Relaxed structures from a DFT study of the etch step (*O)2SiF(OH) + HF(g) + HF(g) → (*O)SiF2(OH) + *OH + HF(g) (HF breaking the Si-O back bond, with a second HF as the proton's relay) on amorphous SiO2 with 4.1 OH per nm²

They can include metastable forms and reference structures, such as a clean host or a free molecule. Learned potentials proposed many of the starting structures, and made any amorphous part.

A slab (F3H13O59Si29), relaxed in r2SCAN+rVV10 with the first 34 atoms held:
104
Lattice="12.0481 0 0 -0.1842 12.0409 0 0 0 25" pbc="T T F"
H 6.495 8.504 6
H 1.397 2.37 6.221
H 5.891 4.253 6.189
H 11.44 11.547 6.235
O 0.269 11.591 6.618
O 0.771 2.226 6.933
O 8.161 3.645 7.092
H 10.633 4.226 7.212
Si 6.606 3.958 7.436
Si 6.571 8.685 7.449
Si 0.771 0.764 7.654
O 7.192 10.182 7.744
H 2.94 4.14 7.884
Si 9.444 3.98 8.027
O 5.941 2.668 8.148
O 7.549 7.546 8.092
O 5.076 8.57 8.086
O 2.237 0.405 8.21
O 6.488 5.182 8.481
O 9.145 0.083 8.704
O 11.695 0.874 8.784
O 9.067 5.368 8.81
O 3.884 10.753 8.875
O 9.703 2.679 8.951
Si 7.654 6.183 8.968
Si 7.948 10.878 9.001
Si 3.326 0.06 9.347
Si 10.2 1.178 9.301
Si 4.285 9.267 9.312
O 8.806 9.659 9.647
O 2.968 8.441 9.835
O 6.863 11.426 10.101
O 5.329 9.28 10.562
O 2.308 11.819 10.685
Si 3.018 4.297 9.326
O 3.03 5.893 9.459
O 4.472 1.162 9.658
Si 5.363 2.513 9.665
O 4.383 3.745 9.989
O 1.803 3.595 10.138
O 7.308 6.456 10.519
Si 2.853 7.021 10.569
O 6.527 2.621 10.799
O 10.35 1.107 10.903
Si 9.182 9.485 11.222
O 1.402 6.781 11.258
O 11.73 3.296 11.534
O 10.659 10.023 11.499
O 4.125 7.039 11.589
O 9.035 3.193 11.744
Si 1.299 3.315 11.654
O 9.006 7.97 11.74
Si 7.097 11.5 11.711
Si 10.45 2.386 11.903
Si 4.968 8.402 11.924
O 7.963 0.87 12.042
Si 7.608 2.443 11.995
Si 7.665 7.087 11.952
Si 1.989 0.288 12.128
O 8.144 10.35 12.107
O 1.945 1.921 12.203
O 0.307 11.809 12.337
O 6.407 7.953 12.517
O 1.716 4.573 12.623
Si 1.176 6.11 12.722
O 5.855 11.357 12.742
Si 11.397 10.615 12.809
O 4 9.266 12.883
O 8.002 5.941 13.031
O 11.706 6.087 13.32
O 2.719 11.608 13.253
O 10.714 1.88 13.402
O 0.187 9.351 13.372
O 7.121 2.799 13.5
O 1.916 7.188 13.699
O 10.349 11.29 13.857
Si 3.336 10.281 13.961
Si 1.118 8.463 14.359
Si 5.891 11.355 14.394
Si 10.295 0.749 14.471
F 9.313 4.268 14.515
Si 8.56 5.662 14.504
O 8.738 0.988 14.829
H 7.94 10.31 14.846
O 6.219 0.804 14.948
Si 7.392 1.916 14.868
Si 11.349 6.411 14.893
O 9.734 6.737 14.905
O 2.248 9.49 14.877
O 4.499 10.775 14.945
O 6.98 10.283 14.962
O 0.084 7.748 15.396
H 9.462 8.303 15.351
H 6.555 8.874 15.422
F 9.343 9.222 15.548
O 7.416 5.584 15.625
O 11.258 1.002 15.746
H 11.424 4.323 15.723
F 6.251 7.987 15.671
H 6.881 6.389 15.762
O 11.753 5.212 15.882
H 7.201 3.793 16.105
O 7.362 2.841 16.169
H 11.185 0.431 16.512

A slab (F3H13O59Si29), relaxed in r2SCAN+rVV10 with the first 34 atoms held:
104
Lattice="12.0481 0 0 -0.1842 12.0409 0 0 0 25" pbc="T T F"
H 6.495 8.504 6
H 1.397 2.37 6.221
H 5.891 4.253 6.189
H 11.44 11.547 6.235
O 0.269 11.591 6.618
O 0.771 2.226 6.933
O 8.161 3.645 7.092
H 10.633 4.226 7.212
Si 6.606 3.958 7.436
Si 6.571 8.685 7.449
Si 0.771 0.764 7.654
O 7.192 10.182 7.744
H 2.94 4.14 7.884
Si 9.444 3.98 8.027
O 5.941 2.668 8.148
O 7.549 7.546 8.092
O 5.076 8.57 8.086
O 2.237 0.405 8.21
O 6.488 5.182 8.481
O 9.145 0.083 8.704
O 11.695 0.874 8.784
O 9.067 5.368 8.81
O 3.884 10.753 8.875
O 9.703 2.679 8.951
Si 7.654 6.183 8.968
Si 7.948 10.878 9.001
Si 3.326 0.06 9.347
Si 10.2 1.178 9.301
Si 4.285 9.267 9.312
O 8.806 9.659 9.647
O 2.968 8.441 9.835
O 6.863 11.426 10.101
O 5.329 9.28 10.562
O 2.308 11.819 10.685
Si 3.01 4.3 9.334
O 2.994 5.894 9.48
O 4.474 1.166 9.664
Si 5.362 2.52 9.665
O 4.387 3.755 9.986
O 1.812 3.58 10.158
O 7.341 6.403 10.546
Si 2.833 7.027 10.592
O 6.544 2.645 10.797
O 10.34 1.076 10.896
Si 9.205 9.479 11.215
O 1.399 6.794 11.313
O 10.697 9.983 11.485
O 11.741 3.255 11.551
O 4.125 7.041 11.589
Si 1.312 3.309 11.679
O 9.007 7.966 11.72
Si 7.111 11.492 11.705
O 9.082 3.179 11.805
Si 10.494 2.316 11.924
Si 4.957 8.409 11.916
O 7.976 0.87 12.014
Si 7.625 2.434 11.981
Si 7.659 7.097 11.966
Si 2.013 0.28 12.143
O 8.185 10.369 12.101
O 1.962 1.912 12.222
O 0.335 11.779 12.345
O 6.41 8.004 12.472
O 1.692 4.571 12.646
O 5.874 11.379 12.743
Si 1.165 6.116 12.784
Si 11.473 10.535 12.79
O 4 9.279 12.872
O 7.952 6.088 13.2
H 9.299 4.254 13.349
O 0.315 9.293 13.295
O 2.76 11.621 13.27
O 10.775 1.735 13.385
O 11.706 6.143 13.391
O 7.181 2.781 13.506
O 1.978 7.149 13.753
O 10.428 11.146 13.89
Si 3.37 10.286 13.975
F 9.686 4.189 14.202
Si 1.182 8.441 14.381
Si 5.941 11.36 14.396
Si 10.384 0.615 14.478
O 8.798 0.866 14.761
Si 7.5 1.841 14.815
Si 8.172 6.579 14.757
H 8.048 10.71 14.758
O 2.298 9.491 14.895
O 7.15 10.391 14.9
O 4.569 10.748 14.944
O 6.26 0.823 14.963
Si 11.271 6.502 14.956
O 9.718 6.947 14.966
H 7.208 8.666 15.054
O 7.177 7.713 15.249
O 0.116 7.804 15.413
F 7.757 5.349 15.678
O 11.264 0.725 15.812
H 7.443 3.723 16.02
O 11.626 5.331 15.988
O 7.694 2.791 16.121
H 11.048 4.571 16.124
H 11.108 1.504 16.364
H 9.176 2.95 16.604
F 10.112 3.065 16.822

A slab (F3H13O59Si29), relaxed in r2SCAN+rVV10 with the first 34 atoms held:
104
Lattice="12.0481 0 0 -0.1842 12.0409 0 0 0 25" pbc="T T F"
H 6.495 8.504 6
H 1.397 2.37 6.221
H 5.891 4.253 6.189
H 11.44 11.547 6.235
O 0.269 11.591 6.618
O 0.771 2.226 6.933
O 8.161 3.645 7.092
H 10.633 4.226 7.212
Si 6.606 3.958 7.436
Si 6.571 8.685 7.449
Si 0.771 0.764 7.654
O 7.192 10.182 7.744
H 2.94 4.14 7.884
Si 9.444 3.98 8.027
O 5.941 2.668 8.148
O 7.549 7.546 8.092
O 5.076 8.57 8.086
O 2.237 0.405 8.21
O 6.488 5.182 8.481
O 9.145 0.083 8.704
O 11.695 0.874 8.784
O 9.067 5.368 8.81
O 3.884 10.753 8.875
O 9.703 2.679 8.951
Si 7.654 6.183 8.968
Si 7.948 10.878 9.001
Si 3.326 0.06 9.347
Si 10.2 1.178 9.301
Si 4.285 9.267 9.312
O 8.806 9.659 9.647
O 2.968 8.441 9.835
O 6.863 11.426 10.101
O 5.329 9.28 10.562
O 2.308 11.819 10.685
Si 3.015 4.294 9.328
O 3.021 5.89 9.465
O 4.472 1.162 9.659
Si 5.363 2.513 9.666
O 4.382 3.744 9.988
O 1.801 3.59 10.14
O 7.312 6.457 10.521
Si 2.854 7.022 10.572
O 6.529 2.622 10.8
O 10.351 1.105 10.902
Si 9.187 9.484 11.218
O 1.406 6.792 11.272
O 11.732 3.29 11.549
O 10.669 10.018 11.48
O 4.129 7.039 11.588
Si 1.301 3.313 11.659
O 9.012 7.97 11.74
Si 7.101 11.497 11.711
O 9.039 3.186 11.754
Si 10.454 2.375 11.915
Si 4.971 8.402 11.923
O 7.964 0.867 12.04
Si 7.61 2.439 11.996
Si 7.669 7.089 11.953
Si 1.992 0.29 12.129
O 8.151 10.349 12.105
O 1.953 1.921 12.206
O 0.309 11.811 12.338
O 6.41 7.957 12.517
O 1.726 4.574 12.621
Si 1.184 6.107 12.73
O 5.861 11.349 12.745
Si 11.403 10.608 12.791
O 3.998 9.263 12.881
O 8.007 5.953 13.039
O 11.713 6.088 13.325
O 0.207 9.347 13.342
O 2.724 11.61 13.254
O 10.719 1.85 13.406
O 7.117 2.788 13.501
O 1.919 7.18 13.72
O 10.342 11.257 13.843
Si 3.342 10.284 13.957
Si 1.124 8.472 14.349
Si 5.899 11.348 14.396
Si 10.3 0.718 14.471
F 9.293 4.249 14.496
Si 8.568 5.647 14.507
O 8.743 0.976 14.824
Si 7.401 1.908 14.868
Si 11.358 6.425 14.886
O 9.743 6.722 14.926
O 2.252 9.495 14.876
H 7.947 10.318 14.864
O 4.506 10.768 14.945
O 6.227 0.795 14.955
O 6.987 10.273 14.963
O 0.069 7.785 15.389
H 9.459 8.291 15.403
H 6.56 8.869 15.43
O 7.425 5.583 15.633
F 9.329 9.197 15.646
F 6.251 7.987 15.691
O 11.255 0.9 15.762
O 11.775 5.149 15.772
H 6.888 6.389 15.759
H 7.222 3.788 16.098
O 7.356 2.832 16.17
H 11.319 0.174 16.383
H 11.902 5.22 16.719

A slab (F3H13O59Si29), relaxed in r2SCAN+rVV10 with the first 34 atoms held:
104
Lattice="12.0481 0 0 -0.1842 12.0409 0 0 0 25" pbc="T T F"
H 6.495 8.504 6
H 1.397 2.37 6.221
H 5.891 4.253 6.189
H 11.44 11.547 6.235
O 0.269 11.591 6.618
O 0.771 2.226 6.933
O 8.161 3.645 7.092
H 10.633 4.226 7.212
Si 6.606 3.958 7.436
Si 6.571 8.685 7.449
Si 0.771 0.764 7.654
O 7.192 10.182 7.744
H 2.94 4.14 7.884
Si 9.444 3.98 8.027
O 5.941 2.668 8.148
O 7.549 7.546 8.092
O 5.076 8.57 8.086
O 2.237 0.405 8.21
O 6.488 5.182 8.481
O 9.145 0.083 8.704
O 11.695 0.874 8.784
O 9.067 5.368 8.81
O 3.884 10.753 8.875
O 9.703 2.679 8.951
Si 7.654 6.183 8.968
Si 7.948 10.878 9.001
Si 3.326 0.06 9.347
Si 10.2 1.178 9.301
Si 4.285 9.267 9.312
O 8.806 9.659 9.647
O 2.968 8.441 9.835
O 6.863 11.426 10.101
O 5.329 9.28 10.562
O 2.308 11.819 10.685
Si 3.016 4.295 9.328
O 3.019 5.891 9.462
O 4.47 1.163 9.658
Si 5.363 2.513 9.665
O 4.382 3.745 9.989
O 1.803 3.595 10.146
O 7.307 6.462 10.517
Si 2.863 7.022 10.571
O 6.534 2.623 10.79
O 10.349 1.098 10.902
Si 9.179 9.481 11.221
O 1.42 6.799 11.28
O 11.732 3.283 11.547
O 10.658 10.024 11.499
O 4.137 7.034 11.584
Si 1.301 3.31 11.661
O 9.001 7.968 11.746
Si 7.087 11.5 11.71
O 9.041 3.18 11.757
Si 10.453 2.369 11.912
Si 4.972 8.403 11.924
O 7.953 0.869 12.047
Si 7.605 2.443 11.996
Si 7.659 7.08 11.958
Si 2.001 0.287 12.135
O 8.148 10.356 12.106
O 1.959 1.921 12.21
O 0.31 11.821 12.348
O 6.406 7.955 12.523
O 1.708 4.573 12.632
Si 1.178 6.111 12.728
O 5.843 11.343 12.729
Si 11.395 10.627 12.802
O 3.981 9.252 12.873
O 7.978 5.917 13.024
O 11.696 6.12 13.29
O 2.731 11.606 13.261
O 10.733 1.844 13.403
O 0.207 9.368 13.353
O 7.098 2.81 13.489
O 1.897 7.172 13.747
O 10.337 11.267 13.871
Si 3.364 10.283 13.965
Si 1.128 8.486 14.345
Si 5.938 11.331 14.391
Si 10.271 0.74 14.482
F 9.301 4.251 14.472
Si 8.562 5.659 14.494
H 7.976 10.397 14.454
O 8.72 1.018 14.815
O 6.19 0.805 14.922
Si 7.355 1.921 14.857
Si 11.314 6.43 14.854
O 9.724 6.725 14.883
O 2.262 9.493 14.88
O 7.126 10.366 14.903
O 4.546 10.734 14.944
O 0.015 7.819 15.374
O 7.42 5.625 15.628
H 11.504 4.369 15.726
O 11.215 0.969 15.775
O 11.806 5.273 15.855
H 7.206 3.808 16.087
H 10.887 8.74 16.108
O 7.312 2.848 16.157
H 7.5 6.328 16.299
F 10.154 9.217 16.489
H 10.972 0.553 16.604
H 8.828 8.281 16.89
F 8.131 7.731 17.21

A slab (FH11O59Si29), relaxed in r2SCAN+rVV10 with the first 34 atoms held:
100
Lattice="12.0481 0 0 -0.1842 12.0409 0 0 0 25" pbc="T T F"
H 6.495 8.504 6
H 1.397 2.37 6.221
H 5.891 4.253 6.189
H 11.44 11.547 6.235
O 0.269 11.591 6.618
O 0.771 2.226 6.933
O 8.161 3.645 7.092
H 10.633 4.226 7.212
Si 6.606 3.958 7.436
Si 6.571 8.685 7.449
Si 0.771 0.764 7.654
O 7.192 10.182 7.744
H 2.94 4.14 7.884
Si 9.444 3.98 8.027
O 5.941 2.668 8.148
O 7.549 7.546 8.092
O 5.076 8.57 8.086
O 2.237 0.405 8.21
O 6.488 5.182 8.481
O 9.145 0.083 8.704
O 11.695 0.874 8.784
O 9.067 5.368 8.81
O 3.884 10.753 8.875
O 9.703 2.679 8.951
Si 7.654 6.183 8.968
Si 7.948 10.878 9.001
Si 3.326 0.06 9.347
Si 10.2 1.178 9.301
Si 4.285 9.267 9.312
O 8.806 9.659 9.647
O 2.968 8.441 9.835
O 6.863 11.426 10.101
O 5.329 9.28 10.562
O 2.308 11.819 10.685
Si 3.01 4.294 9.33
O 2.997 5.89 9.465
O 4.471 1.166 9.661
Si 5.365 2.518 9.671
O 4.384 3.752 9.985
O 1.807 3.58 10.152
O 7.325 6.419 10.537
Si 2.844 7.021 10.576
O 6.521 2.634 10.822
O 10.343 1.09 10.902
Si 9.205 9.481 11.213
O 1.405 6.791 11.291
O 10.696 9.99 11.489
O 11.732 3.266 11.551
O 4.134 7.027 11.574
Si 1.3 3.303 11.669
O 9.004 7.969 11.718
Si 7.108 11.491 11.705
O 9.044 3.183 11.764
Si 10.45 2.358 11.913
Si 4.956 8.402 11.909
O 7.949 0.868 12.044
Si 7.611 2.443 12.014
Si 7.656 7.097 11.957
Si 2.014 0.279 12.144
O 8.192 10.373 12.1
O 1.954 1.911 12.221
O 0.337 11.781 12.369
O 6.406 8.002 12.485
O 1.696 4.566 12.638
O 5.866 11.309 12.726
Si 1.174 6.11 12.753
Si 11.444 10.559 12.803
O 3.963 9.253 12.85
O 7.948 6.074 13.173
O 11.703 6.125 13.346
O 0.251 9.301 13.342
O 2.765 11.616 13.27
O 10.707 1.817 13.402
O 7.173 2.776 13.542
O 1.956 7.154 13.734
O 10.382 11.194 13.875
Si 3.366 10.27 13.961
Si 1.169 8.445 14.374
Si 5.95 11.285 14.377
Si 10.326 0.663 14.467
H 8.042 10.53 14.632
Si 8.212 6.519 14.716
O 8.765 0.9 14.811
O 6.236 0.742 14.932
Si 7.422 1.835 14.871
Si 11.247 6.536 14.867
O 9.725 7.062 14.851
O 2.284 9.488 14.888
O 7.141 10.288 14.877
O 4.576 10.675 14.936
H 7.111 8.473 15.145
O 7.148 7.521 15.346
O 0.13 7.768 15.423
F 8.113 5.194 15.584
O 11.279 0.752 15.766
O 11.427 5.206 15.776
H 7.518 3.656 16.14
H 11.339 1.589 16.23
O 7.398 2.705 16.213
H 11.368 5.304 16.729

A slab (F2H12O59Si29), relaxed in r2SCAN+rVV10 with the first 34 atoms held:
102
Lattice="12.0481 0 0 -0.1842 12.0409 0 0 0 25" pbc="T T F"
H 6.495 8.504 6
H 1.397 2.37 6.221
H 5.891 4.253 6.189
H 11.44 11.547 6.235
O 0.269 11.591 6.618
O 0.771 2.226 6.933
O 8.161 3.645 7.092
H 10.633 4.226 7.212
Si 6.606 3.958 7.436
Si 6.571 8.685 7.449
Si 0.771 0.764 7.654
O 7.192 10.182 7.744
H 2.94 4.14 7.884
Si 9.444 3.98 8.027
O 5.941 2.668 8.148
O 7.549 7.546 8.092
O 5.076 8.57 8.086
O 2.237 0.405 8.21
O 6.488 5.182 8.481
O 9.145 0.083 8.704
O 11.695 0.874 8.784
O 9.067 5.368 8.81
O 3.884 10.753 8.875
O 9.703 2.679 8.951
Si 7.654 6.183 8.968
Si 7.948 10.878 9.001
Si 3.326 0.06 9.347
Si 10.2 1.178 9.301
Si 4.285 9.267 9.312
O 8.806 9.659 9.647
O 2.968 8.441 9.835
O 6.863 11.426 10.101
O 5.329 9.28 10.562
O 2.308 11.819 10.685
Si 3.009 4.3 9.334
O 3.002 5.895 9.481
O 4.47 1.165 9.659
Si 5.36 2.517 9.663
O 4.381 3.749 9.986
O 1.801 3.599 10.158
O 7.263 6.497 10.486
Si 2.835 7.029 10.588
O 6.538 2.635 10.787
O 10.335 1.107 10.903
Si 9.179 9.471 11.224
O 1.386 6.801 11.292
O 11.718 3.292 11.541
O 10.665 9.982 11.52
O 4.117 7.046 11.597
Si 1.288 3.321 11.672
O 8.986 7.949 11.737
Si 7.099 11.501 11.717
O 9.045 3.217 11.778
Si 10.456 2.366 11.921
Si 7.642 7.069 11.934
Si 4.972 8.402 11.927
O 7.964 0.881 12.043
Si 7.604 2.447 11.992
Si 1.993 0.286 12.134
O 8.143 10.345 12.092
O 1.934 1.922 12.213
O 0.315 11.789 12.338
O 1.666 4.588 12.648
H 8.529 5.126 12.618
O 6.399 7.919 12.553
O 5.86 11.376 12.748
Si 1.148 6.134 12.761
Si 11.405 10.597 12.822
O 7.916 5.811 12.927
O 4.022 9.276 12.887
O 2.744 11.624 13.256
O 10.719 1.84 13.407
O 11.681 6.152 13.389
O 0.218 9.351 13.396
O 7.135 2.868 13.481
O 1.934 7.191 13.724
O 10.35 11.263 13.864
Si 3.385 10.31 13.966
Si 1.167 8.487 14.387
Si 5.945 11.414 14.412
Si 10.268 0.709 14.488
H 7.426 5.547 14.536
O 8.743 1.1 14.828
O 6.187 0.9 14.909
Si 7.382 1.985 14.859
Si 11.318 6.515 14.95
O 2.308 9.507 14.885
O 4.56 10.783 14.947
O 7.226 10.622 14.965
O 9.756 6.929 15.05
H 7.21 9.681 15.154
O 7.466 5.606 15.517
O 0.162 7.79 15.461
O 11.204 0.768 15.803
O 11.622 5.186 15.825
H 7.322 3.907 16.017
Si 8.495 6.733 16.023
O 7.369 2.944 16.136
F 7.756 8.127 16.124
H 11.089 1.507 16.402
H 11.72 5.279 16.774
F 8.966 6.359 17.474

A slab (F2H12O59Si29), relaxed in r2SCAN+rVV10 with the first 34 atoms held:
102
Lattice="12.0481 0 0 -0.1842 12.0409 0 0 0 25" pbc="T T F"
H 6.495 8.504 6
H 1.397 2.37 6.221
H 5.891 4.253 6.189
H 11.44 11.547 6.235
O 0.269 11.591 6.618
O 0.771 2.226 6.933
O 8.161 3.645 7.092
H 10.633 4.226 7.212
Si 6.606 3.958 7.436
Si 6.571 8.685 7.449
Si 0.771 0.764 7.654
O 7.192 10.182 7.744
H 2.94 4.14 7.884
Si 9.444 3.98 8.027
O 5.941 2.668 8.148
O 7.549 7.546 8.092
O 5.076 8.57 8.086
O 2.237 0.405 8.21
O 6.488 5.182 8.481
O 9.145 0.083 8.704
O 11.695 0.874 8.784
O 9.067 5.368 8.81
O 3.884 10.753 8.875
O 9.703 2.679 8.951
Si 7.654 6.183 8.968
Si 7.948 10.878 9.001
Si 3.326 0.06 9.347
Si 10.2 1.178 9.301
Si 4.285 9.267 9.312
O 8.806 9.659 9.647
O 2.968 8.441 9.835
O 6.863 11.426 10.101
O 5.329 9.28 10.562
O 2.308 11.819 10.685
Si 3.012 4.292 9.331
O 3.002 5.887 9.476
O 4.472 1.164 9.659
Si 5.363 2.514 9.663
O 4.384 3.747 9.989
O 1.804 3.574 10.141
O 7.275 6.485 10.493
Si 2.838 7.025 10.578
O 6.543 2.629 10.785
O 10.338 1.112 10.904
Si 9.173 9.474 11.226
O 1.385 6.797 11.276
O 11.731 3.294 11.548
O 10.652 10 11.527
O 4.117 7.039 11.59
Si 1.302 3.307 11.662
O 8.993 7.952 11.733
Si 7.09 11.502 11.718
O 9.048 3.215 11.783
Si 10.463 2.37 11.924
Si 7.653 7.067 11.94
Si 4.972 8.395 11.924
Si 7.607 2.445 11.994
Si 1.989 0.274 12.136
O 7.964 0.877 12.051
O 8.123 10.334 12.097
O 1.937 1.91 12.213
O 0.311 11.781 12.349
O 6.399 7.914 12.543
O 1.723 4.577 12.615
H 8.553 5.138 12.649
Si 1.169 6.112 12.737
O 5.841 11.383 12.738
Si 11.386 10.602 12.838
O 4.023 9.262 12.892
O 7.951 5.833 12.955
O 2.734 11.605 13.254
O 10.724 1.845 13.41
O 11.723 6.073 13.398
O 0.175 9.343 13.423
O 7.123 2.871 13.478
O 1.932 7.184 13.709
O 10.33 11.278 13.872
Si 3.374 10.292 13.969
Si 1.139 8.465 14.383
Si 5.931 11.423 14.403
Si 10.263 0.728 14.5
H 7.228 5.514 14.596
H 7.433 9.746 14.699
O 8.745 1.141 14.847
O 6.181 0.903 14.919
Si 7.368 1.999 14.866
F 8.247 8.067 14.919
O 2.288 9.485 14.875
O 4.546 10.79 14.941
Si 11.537 6.283 15.029
O 7.215 10.644 14.961
O 9.968 6.22 15.348
O 0.152 7.725 15.452
O 7.347 5.684 15.55
O 11.206 0.778 15.809
O 0.172 5.063 15.841
Si 8.529 6.76 15.775
H 7.279 3.929 16.043
O 7.328 2.966 16.137
H 1.063 5.166 16.18
H 11.096 1.508 16.421
F 8.518 7.169 17.284

A slab (F2H12O59Si29), relaxed in r2SCAN+rVV10 with the first 34 atoms held:
102
Lattice="12.0481 0 0 -0.1842 12.0409 0 0 0 25" pbc="T T F"
H 6.495 8.504 6
H 1.397 2.37 6.221
H 5.891 4.253 6.189
H 11.44 11.547 6.235
O 0.269 11.591 6.618
O 0.771 2.226 6.933
O 8.161 3.645 7.092
H 10.633 4.226 7.212
Si 6.606 3.958 7.436
Si 6.571 8.685 7.449
Si 0.771 0.764 7.654
O 7.192 10.182 7.744
H 2.94 4.14 7.884
Si 9.444 3.98 8.027
O 5.941 2.668 8.148
O 7.549 7.546 8.092
O 5.076 8.57 8.086
O 2.237 0.405 8.21
O 6.488 5.182 8.481
O 9.145 0.083 8.704
O 11.695 0.874 8.784
O 9.067 5.368 8.81
O 3.884 10.753 8.875
O 9.703 2.679 8.951
Si 7.654 6.183 8.968
Si 7.948 10.878 9.001
Si 3.326 0.06 9.347
Si 10.2 1.178 9.301
Si 4.285 9.267 9.312
O 8.806 9.659 9.647
O 2.968 8.441 9.835
O 6.863 11.426 10.101
O 5.329 9.28 10.562
O 2.308 11.819 10.685
Si 3.01 4.302 9.334
O 3.003 5.895 9.483
O 4.471 1.165 9.659
Si 5.36 2.517 9.664
O 4.382 3.75 9.986
O 1.803 3.597 10.156
O 7.278 6.488 10.492
Si 2.833 7.031 10.59
O 6.535 2.631 10.794
O 10.347 1.113 10.902
Si 9.176 9.468 11.225
O 1.384 6.801 11.292
O 11.721 3.303 11.543
O 10.663 9.979 11.518
O 4.111 7.05 11.601
Si 1.292 3.325 11.672
O 8.981 7.952 11.746
Si 7.1 11.51 11.71
O 9.046 3.222 11.777
Si 10.459 2.376 11.915
Si 7.639 7.065 11.944
Si 4.971 8.404 11.931
O 7.992 0.879 12.018
Si 7.612 2.44 11.99
Si 1.993 0.287 12.134
O 8.145 10.353 12.102
O 1.929 1.922 12.211
O 0.313 11.79 12.341
O 6.395 7.92 12.543
O 1.675 4.589 12.646
H 8.533 5.142 12.668
O 5.862 11.415 12.741
Si 1.154 6.135 12.764
Si 11.418 10.582 12.814
O 4.026 9.291 12.885
O 7.906 5.821 12.956
O 2.74 11.627 13.258
O 10.719 1.846 13.403
O 11.69 6.155 13.394
O 0.233 9.341 13.384
O 7.154 2.82 13.493
O 1.947 7.19 13.723
O 10.353 11.241 13.864
Si 3.388 10.315 13.971
Si 1.179 8.481 14.388
Si 5.953 11.388 14.406
Si 10.308 0.703 14.477
H 7.441 5.626 14.599
H 8.005 10.472 14.554
O 8.76 1.002 14.816
Si 7.423 1.939 14.868
O 2.31 9.511 14.886
O 7.115 10.395 14.907
O 4.557 10.803 14.949
O 6.228 0.859 14.958
Si 11.344 6.496 14.966
O 9.78 6.877 15.123
O 0.17 7.793 15.459
O 7.473 5.616 15.58
O 11.259 0.758 15.778
O 11.712 5.161 15.806
H 7.38 3.877 16.004
O 7.49 2.918 16.127
Si 8.612 6.578 16.194
H 11.209 1.52 16.358
F 8.016 7.935 16.696
H 11.613 5.19 16.761
F 9.234 5.855 17.452

A slab (F2H12O59Si29), relaxed in r2SCAN+rVV10 with the first 34 atoms held:
102
Lattice="12.0481 0 0 -0.1842 12.0409 0 0 0 25" pbc="T T F"
H 6.495 8.504 6
H 1.397 2.37 6.221
H 5.891 4.253 6.189
H 11.44 11.547 6.236
O 0.269 11.59 6.618
O 0.771 2.226 6.933
O 8.161 3.645 7.092
H 10.634 4.226 7.212
Si 6.606 3.958 7.436
Si 6.571 8.685 7.449
Si 0.771 0.764 7.654
O 7.192 10.182 7.744
H 2.94 4.14 7.884
Si 9.444 3.98 8.027
O 5.941 2.668 8.148
O 7.549 7.546 8.092
O 5.076 8.57 8.086
O 2.237 0.405 8.21
O 6.488 5.182 8.481
O 9.145 0.083 8.704
O 11.695 0.874 8.784
O 9.067 5.368 8.81
O 3.884 10.753 8.875
O 9.703 2.679 8.951
Si 7.654 6.183 8.968
Si 7.948 10.878 9
Si 3.326 0.06 9.346
Si 10.2 1.178 9.301
Si 4.285 9.267 9.312
O 8.806 9.659 9.647
O 2.968 8.441 9.835
O 6.863 11.426 10.101
O 5.329 9.28 10.562
O 2.308 11.819 10.685
Si 3.016 4.295 9.328
O 2.999 5.888 9.473
O 4.468 1.166 9.661
Si 5.358 2.516 9.659
O 4.387 3.751 9.989
O 1.813 3.566 10.138
O 7.294 6.47 10.501
Si 2.836 7.025 10.577
O 6.541 2.617 10.776
O 10.366 1.119 10.903
Si 9.164 9.46 11.229
O 1.383 6.792 11.273
O 11.745 3.307 11.55
O 10.636 10.014 11.543
O 4.108 7.039 11.592
O 9.054 3.228 11.732
Si 1.318 3.31 11.661
O 9.006 7.936 11.702
Si 7.104 11.507 11.712
Si 10.466 2.395 11.896
Si 4.99 8.379 11.92
O 8.008 0.875 12.01
Si 7.629 2.44 11.954
Si 7.678 7.035 11.969
Si 1.991 0.273 12.135
O 8.115 10.328 12.105
O 1.94 1.908 12.218
O 0.311 11.787 12.361
O 6.408 7.898 12.523
O 1.74 4.577 12.613
H 8.583 5.134 12.683
Si 1.176 6.108 12.735
Si 11.393 10.596 12.841
O 5.865 11.448 12.761
O 4.059 9.267 12.897
O 7.978 5.821 12.987
O 2.739 11.597 13.249
O 10.677 1.897 13.406
O 11.728 6.066 13.388
O 0.187 9.345 13.424
O 7.165 2.824 13.453
O 1.939 7.185 13.701
O 10.361 11.288 13.906
Si 3.381 10.283 13.96
Si 1.148 8.457 14.381
Si 5.904 11.469 14.415
Si 10.307 0.755 14.485
O 8.338 8.175 14.638
O 8.737 0.998 14.842
Si 7.425 1.99 14.838
H 7.768 8.955 14.788
O 2.3 9.477 14.873
O 4.541 10.809 14.944
O 6.199 0.937 14.972
Si 11.524 6.286 15.013
O 7.132 10.556 14.985
H 7.954 11.052 15.092
O 9.957 6.24 15.333
O 0.159 7.72 15.45
Si 8.621 7.039 15.716
O 11.246 0.87 15.79
O 0.191 5.059 15.797
H 7.374 3.957 15.917
F 7.464 5.963 15.857
O 7.536 3.018 16.062
H 11.28 1.706 16.259
H 0.932 5.261 16.37
F 8.769 7.643 17.165
